Relaxed structures: Fm-3m PtSn2(111) on Imm2 Cu2GeTe3(101)

7 cells of PtSn2(111) on 3 of Cu2GeTe3(101), with [12-3] along [010]; the film is strained by +4.4% and +4.3% in the plane and −4.6% along its normal. The learned potential PET-MAD placed the film on the substrate, for up to three pairs of terminations. DFT then relaxed up to 6 Å on each side of the interface, with the rest of the substrate held and the rest of the film rigid, and the same atoms of each slab alone.

The interface (24 Cu, 12 Ge, 28 Pt, 56 Sn and 36 Te atoms), relaxed in r2SCAN+rVV10:
156
Lattice="10.9017 6.3009 0 -10.9135 6.3009 0 0 0 40.32" pbc="T T F"
Te -0.021 0.052 7.312
Te 3.593 2.085 7.292
Te -7.231 4.241 7.286
Te 0.041 4.241 7.286
Te 7.313 4.241 7.286
Te -3.662 6.353 7.312
Te 3.609 6.353 7.312
Te -0.049 8.386 7.292
Te 7.223 8.386 7.292
Ge -2.423 4.207 8.103
Ge 4.849 4.207 8.103
Ge 1.207 10.508 8.103
Cu 1.193 2.137 8.187
Cu -6.068 6.339 8.192
Cu 1.204 6.339 8.192
Cu 8.475 6.339 8.192
Cu -2.449 8.438 8.187
Cu 4.823 8.438 8.187
Te 1.265 2.162 10.749
Te -2.377 8.462 10.749
Te 4.895 8.462 10.749
Te -2.485 4.301 10.84
Te 4.787 4.301 10.84
Te -6.147 6.283 10.752
Te 1.124 6.283 10.752
Te 8.396 6.283 10.752
Te 1.145 10.602 10.84
Ge -1.2 2.075 11.582
Ge -4.841 8.376 11.582
Ge 2.43 8.376 11.582
Cu -4.907 4.272 11.668
Cu 2.365 4.272 11.668
Cu -8.524 6.385 11.668
Cu -1.252 6.385 11.668
Cu 6.019 6.385 11.668
Cu -1.277 10.573 11.668
Te -4.927 4.136 14.202
Te 2.309 4.186 14.212
Te -8.408 6.312 14.201
Te -1.226 6.337 14.217
Te 6.139 6.4 14.189
Te -1.285 10.491 14.193
Te -1.252 2.228 14.318
Te -4.923 8.518 14.318
Te 2.302 8.483 14.283
Cu 3.563 2.145 15.036
Cu 7.254 4.304 15.042
Ge -10.882 6.296 15.023
Ge 3.654 6.292 14.975
Cu -7.29 4.21 15.097
Ge -3.699 6.257 15.086
Cu -0.124 8.427 15.109
Cu -3.652 2.162 15.189
Cu -0.037 4.314 15.196
Te 3.568 2.128 17.612
Te 7.267 4.328 17.615
Te 3.472 6.407 17.645
Te 3.658 10.337 17.641
Te 0.112 0.239 17.699
Te -0.024 4.539 17.747
Te 7.396 8.305 17.733
Te -0.35 8.476 17.654
Te -3.954 6.332 17.799
Ge 1.142 10.494 18.33
Cu 4.992 8.203 18.651
Ge -2.469 4.237 18.807
Ge 4.807 4.257 18.784
Cu -6.444 6.155 18.793
Cu 8.719 6.288 18.757
Cu -2.857 8.487 18.75
Cu 1.499 2.86 18.921
Cu 0.961 6.694 18.886
Sn -0.405 2.363 20.594
Sn -5.224 3.431 20.608
Sn -1.83 7.038 20.62
Sn 7.318 5.221 20.675
Sn 2.704 5.979 20.709
Sn -6.589 7.936 20.676
Sn 1.139 10.592 20.932
Pt -2.492 4.28 21.304
Pt -3.967 8.808 21.425
Pt 2.208 3.298 21.504
Pt -7.052 5.316 21.504
Pt 9.825 6.129 21.487
Pt 5.248 7.025 21.45
Pt 0.695 7.706 21.531
Sn -4.47 6.131 22.241
Sn 7.824 7.951 22.246
Sn 4.801 4.288 22.287
Sn 0.122 5.067 22.272
Sn -9.219 6.981 22.277
Sn 3.211 8.779 22.27
Sn -1.437 9.698 22.258
Sn -2.493 4.301 24.103
Sn 2.193 3.388 24.202
Sn -7.136 5.206 24.18
Sn 9.949 6.115 24.169
Sn 5.305 7.009 24.162
Sn 0.627 7.865 24.195
Sn -4.036 8.787 24.152
Pt 4.81 4.315 25.024
Pt 0.078 5.196 25.013
Pt -4.547 6.088 25
Pt -9.249 6.981 25.013
Pt 7.918 7.946 25
Pt 3.222 8.844 25.002
Pt -1.422 9.716 24.998
Sn -0.394 2.515 25.823
Sn -5.07 3.416 25.823
Sn 7.394 5.216 25.823
Sn 2.719 6.116 25.823
Sn -1.957 7.016 25.823
Sn -6.632 7.916 25.823
Sn 1.157 10.617 25.823
Sn 4.796 4.315 27.732
Sn 0.121 5.215 27.732
Sn -4.555 6.115 27.732
Sn -9.23 7.015 27.732
Sn 7.909 7.916 27.732
Sn 3.234 8.816 27.732
Sn -1.442 9.716 27.732
Pt -0.394 2.516 28.556
Pt -5.07 3.416 28.556
Pt 7.394 5.216 28.556
Pt 2.719 6.116 28.556
Pt -1.957 7.016 28.556
Pt -6.632 7.917 28.556
Pt 1.156 10.617 28.556
Sn 2.202 3.417 29.357
Sn -2.473 4.317 29.357
Sn -7.149 5.217 29.357
Sn 9.991 6.117 29.357
Sn 5.315 7.017 29.357
Sn 0.64 7.917 29.357
Sn -4.036 8.817 29.357
Sn -0.397 2.514 31.344
Sn -5.073 3.414 31.344
Sn 7.391 5.215 31.344
Sn 2.716 6.115 31.344
Sn -1.96 7.015 31.344
Sn -6.635 7.915 31.344
Sn 1.153 10.615 31.344
Pt 2.196 3.416 32.025
Pt -2.479 4.316 32.025
Pt -7.155 5.216 32.025
Pt 9.985 6.116 32.025
Pt 5.31 7.016 32.025
Pt 0.634 7.916 32.025
Pt -4.042 8.816 32.025
Sn 4.796 4.314 33.049
Sn 0.121 5.214 33.049
Sn -4.555 6.114 33.049
Sn -9.23 7.014 33.049
Sn 7.909 7.915 33.049
Sn 3.234 8.815 33.049
Sn -1.442 9.715 33.049

The strained slab of Fm-3m PtSn2(111) alone (28 Pt and 56 Sn atoms), relaxed in r2SCAN+rVV10:
84
Lattice="10.9017 6.3009 0 -10.9135 6.3009 0 0 0 25.6" pbc="T T F"
Sn -0.44 2.44 6.586
Sn -5.116 3.34 6.586
Sn 7.348 5.14 6.586
Sn 2.673 6.04 6.586
Sn -2.003 6.941 6.586
Sn -6.678 7.841 6.586
Sn 1.11 10.541 6.586
Pt 2.17 3.333 7.575
Pt -2.506 4.233 7.575
Pt -7.181 5.133 7.575
Pt 9.958 6.033 7.575
Pt 5.283 6.933 7.575
Pt 0.607 7.833 7.575
Pt -4.068 8.733 7.575
Sn 4.771 4.243 8.229
Sn 0.095 5.143 8.229
Sn -4.58 6.043 8.229
Sn -9.255 6.943 8.229
Sn 7.884 7.843 8.229
Sn 3.209 8.743 8.229
Sn -1.467 9.643 8.229
Sn 2.18 3.368 10.223
Sn -2.496 4.269 10.223
Sn -7.171 5.169 10.223
Sn 9.968 6.069 10.223
Sn 5.293 6.969 10.223
Sn 0.617 7.869 10.223
Sn -4.058 8.769 10.223
Pt 4.785 4.28 10.997
Pt 0.11 5.18 10.997
Pt -4.566 6.08 10.997
Pt -9.241 6.981 10.997
Pt 7.898 7.881 10.997
Pt 3.223 8.781 10.997
Pt -1.453 9.681 10.997
Sn -0.409 2.491 11.849
Sn -5.084 3.391 11.849
Sn 7.38 5.191 11.849
Sn 2.704 6.092 11.849
Sn -1.971 6.992 11.849
Sn -6.646 7.892 11.849
Sn 1.142 10.592 11.849
Sn 4.782 4.291 13.758
Sn 0.106 5.191 13.758
Sn -4.569 6.091 13.758
Sn -9.245 6.991 13.758
Sn 7.895 7.891 13.758
Sn 3.219 8.791 13.758
Sn -1.456 9.691 13.758
Pt -0.409 2.491 14.582
Pt -5.084 3.392 14.582
Pt 7.38 5.192 14.582
Pt 2.704 6.092 14.582
Pt -1.971 6.992 14.582
Pt -6.647 7.892 14.582
Pt 1.142 10.593 14.582
Sn 2.188 3.392 15.383
Sn -2.488 4.292 15.383
Sn -7.163 5.192 15.383
Sn 9.976 6.093 15.383
Sn 5.301 6.993 15.383
Sn 0.625 7.893 15.383
Sn -4.05 8.793 15.383
Sn -0.412 2.49 17.371
Sn -5.087 3.39 17.371
Sn 7.377 5.19 17.371
Sn 2.701 6.091 17.371
Sn -1.974 6.991 17.371
Sn -6.65 7.891 17.371
Sn 1.139 10.591 17.371
Pt 2.182 3.391 18.052
Pt -2.493 4.291 18.052
Pt -7.169 5.191 18.052
Pt 9.971 6.092 18.052
Pt 5.295 6.992 18.052
Pt 0.62 7.892 18.052
Pt -4.056 8.792 18.052
Sn 4.782 4.29 19.075
Sn 0.106 5.19 19.075
Sn -4.569 6.09 19.075
Sn -9.245 6.99 19.075
Sn 7.895 7.89 19.075
Sn 3.219 8.79 19.075
Sn -1.456 9.691 19.075
